Ta2SnTe4 (Imm2)

This crystal was built from Ta2SnSe4 (Imm2; itself a constructed crystal) by replacing Se by Te.

How was it computed?
Structure relaxed by r2SCAN in the program VASP. Relaxed separately: PBEsol (GPAW) and the machine-learned potential PET-OMat-S.

Computing times, on virtual CPUs of a shared Intel Xeon server
Method | k-points | One run
r2SCAN (VASP) | 11×11×11 | not given
r2SCAN (GPAW) | 11×11×11 | 26 min on 8 CPUs
PBEsol (GPAW) | 11×11×11 | 5.4 min on 8 CPUs
MS2 (VASP) | 11×11×11 | not given
PET-OMat-S | n/a | under 1 s on 1 CPU
One run is the wall time to compute the 7-atom cell from scratch, at fixed geometry with those k-points, plus any analysis of its bands, orbitals and charges, which differs between methods.

A machine-learned potential finds that this structure, once disturbed, distorts and gains at least 11 meV per atom. The density of states is a broadened average over interpolated bands, and can be 20% or more from the value at the Fermi level itself.

Where are the atoms?
The crystal is orthorhombic (Imm2). Its primitive cell in JSON:
{"lattice_angstrom": [[0.0, 0.0, 3.7079], [-6.4755, 0.0, 0.0], [-3.2378, -8.4151, -1.8539]], "species": ["Te", "Te", "Te", "Te", "Sn", "Ta", "Ta"], "fractional": [[0.8564, 0.8689, 0.7129], [0.1436, 0.5818, 0.2871], [0.6432, 0.0876, 0.2864], [0.3568, 0.374, 0.7136], [0.0, 0.0145, 0.0], [0.7503, 0.3101, 0.5006], [0.2497, 0.8108, 0.4994]]}

What is known of its stability?
At 0 K, PET-OMat-S finds it unstable, with imaginary vibration in a supercell of 56 atoms (down to 77i cm⁻¹).

What does the calculation predict?
Formation energy (eV/atom): r2SCAN gives −0.253, PBEsol gives −0.264, PET-OMat-S gives −0.238
Volume per atom (Å³): r2SCAN gives 28.86, PBEsol gives 27.35, PET-OMat-S gives 29.24
Bulk modulus (GPa): PET-OMat-S gives 35
Density of states at E_F (states/eV per atom): r2SCAN gives 0.33, PBEsol gives 0.24

It has no band gap in r2SCAN, and the states at the Fermi level are mainly Ta d.